Relaxed structures: Si0.3125Ge0.6875/Si0.40625Ge0.59375 on Ge(001)

Each layer is strained to the substrate's lattice, and an alloy is one quasirandom cell.

A superlattice of the two layers (Ge63Si33), relaxed in r2SCAN:
96
Lattice="7.9903 0 0 0 7.9903 0 0 0 33.0168" pbc="T T T"
Si 0.022 0.014 0.693
Si 0.002 3.981 0.663
Ge 3.993 4.017 0.651
Ge 3.972 7.968 0.682
Si 1.975 0.01 2.037
Ge 6.017 0.003 2.049
Ge 1.969 3.986 2.041
Ge 6.021 3.992 2.044
Ge 2.016 1.967 3.446
Ge 1.981 6.024 3.407
Ge 6.008 5.995 3.448
Ge 5.974 1.995 3.47
Si 3.99 1.993 4.83
Ge 3.983 5.997 4.82
Ge 0.004 1.967 4.866
Ge 0.012 6.025 4.856
Ge 3.989 0.027 6.215
Ge 0.01 4.004 6.234
Ge 3.983 3.968 6.209
Si 0.005 7.983 6.239
Ge 1.969 0.003 7.63
Ge 5.991 4.019 7.625
Ge 6.019 7.965 7.603
Ge 1.997 3.991 7.653
Si 1.961 1.994 9.001
Ge 6.032 1.989 9.005
Si 2.015 5.996 8.993
Si 5.976 6 8.996
Ge 3.965 1.989 10.328
Si 3.992 6.001 10.303
Si 0.032 1.994 10.381
Ge 0.005 5.995 10.357
Si 0.032 0.024 11.718
Si 0.005 3.971 11.701
Ge 3.992 4.027 11.687
Ge 3.964 7.957 11.707
Ge 6.015 0.006 13.062
Ge 1.973 3.997 13.081
Ge 6.019 3.989 13.078
Si 1.978 7.988 13.074
Ge 2.025 1.965 14.466
Ge 5.966 1.986 14.497
Ge 1.986 6.024 14.46
Ge 6.006 6.003 14.471
Ge 0.009 1.961 15.874
Si 3.986 1.989 15.872
Ge 0.002 6.029 15.888
Ge 3.994 6.001 15.874
Si 3.975 0.027 17.224
Ge 0 3.993 17.243
Si 3.993 3.968 17.196
Si 0.019 0.003 17.272
Si 2.01 0.002 18.564
Ge 5.979 0.026 18.598
Ge 2.037 3.994 18.594
Ge 5.952 3.969 18.61
Ge 2.005 1.961 19.961
Si 5.985 1.994 19.982
Ge 2.035 6.031 19.968
Ge 5.957 5.996 20.007
Ge 4.02 1.984 21.355
Ge 7.965 1.989 21.351
Ge 0.014 6 21.369
Si 3.982 6.005 21.374
Ge 3.966 4.018 22.732
Ge 7.986 0.002 22.797
Ge 0.027 3.991 22.768
Ge 3.998 7.965 22.762
Si 2.014 0.025 24.13
Si 2.01 3.97 24.134
Ge 5.979 4.027 24.142
Si 5.976 7.96 24.137
Si 2.035 1.994 25.461
Ge 5.957 1.963 25.489
Ge 2.029 5.997 25.468
Si 5.96 6.028 25.497
Ge 0.035 1.963 26.826
Ge 7.966 6.029 26.834
Si 3.962 1.991 26.851
Si 4.016 6.002 26.857
Si 0.027 0 28.22
Si 3.968 0.004 28.178
Si 4.001 3.992 28.152
Ge 7.985 3.996 28.194
Ge 5.984 0.028 29.539
Ge 2.034 4.007 29.536
Si 2.006 7.981 29.525
Ge 5.956 3.968 29.571
Ge 2.001 1.969 30.895
Si 5.99 1.987 30.935
Ge 2.025 6.024 30.933
Ge 5.968 6.004 30.957
Ge 4.013 1.984 32.29
Ge 7.973 1.989 32.312
Si 3.989 6.006 32.316
Ge 0.009 6.001 32.351
